Relaxed crystal structures

Rb2PdCl4 (P4/mmm), relaxed in HSEsol:
{"group": "P4/mmm", "cell": {"a": 7.21, "c": 4.302}, "sites": [["Rb", "2e", 0, 0.5, 0.5], ["Pd", "1a", 0, 0, 0], ["Cl", "4j", 0.2244, 0.2244, 0]]}

Cs2PdBr4 (P4/mmm), relaxed in HSEsol:
{"group": "P4/mmm", "cell": {"a": 7.743, "c": 4.803}, "sites": [["Cs", "2e", 0, 0.5, 0.5], ["Pd", "1a", 0, 0, 0], ["Br", "4j", 0.2217, 0.2217, 0]]}

Cs2PdCl4 (C2/m), relaxed in HSEsol:
{"group": "C2/m", "cell": {"a": 12.025, "b": 7.112, "c": 5.729, "beta": 95.87}, "sites": [["Cs", "4i", 0.8552, 0.5, 0.2652], ["Pd", "2a", 0, 0, 0], ["Cl", "8j", 0.0995, 0.228, 0.2125]]}

Cs2PdCl4 (I4/mmm), relaxed in HSEsol:
{"group": "I4/mmm", "cell": {"a": 7.468, "c": 9.169}, "sites": [["Cs", "4d", 0, 0.5, 0.25], ["Pd", "2a", 0, 0, 0], ["Cl", "8h", 0.2167, 0.2167, 0]]}

Cs2PdCl4 (Immm), relaxed in HSEsol:
{"group": "Immm", "cell": {"a": 5.415, "b": 9.272, "c": 12.357}, "sites": [["Cs", "4j", 0, 0.5, 0.255], ["Pd", "2a", 0, 0, 0], ["Cl", "8l", 0, 0.1738, 0.1312]]}

Fr2PdCl4 (I4/mmm), relaxed in HSEsol:
{"group": "I4/mmm", "cell": {"a": 7.59, "c": 9.373}, "sites": [["Fr", "4d", 0, 0.5, 0.25], ["Pd", "2a", 0, 0, 0], ["Cl", "8h", 0.2133, 0.2133, 0]]}

K2PdBr4 (P4/mmm), relaxed in HSEsol:
{"group": "P4/mmm", "cell": {"a": 7.387, "c": 4.287}, "sites": [["K", "2e", 0, 0.5, 0.5], ["Pd", "1a", 0, 0, 0], ["Br", "4j", 0.232, 0.232, 0]]}
